Relaxed crystal structures

SnGe2Si (I-42d), relaxed in r2SCAN+rVV10:
{"group": "I-42d", "cell": {"a": 5.818, "c": 11.535}, "sites": [["Sn", "4a", 0, 0, 0], ["Si", "4b", 0, 0, 0.5], ["Ge", "8d", 0.2838, 0.25, 0.125]]}
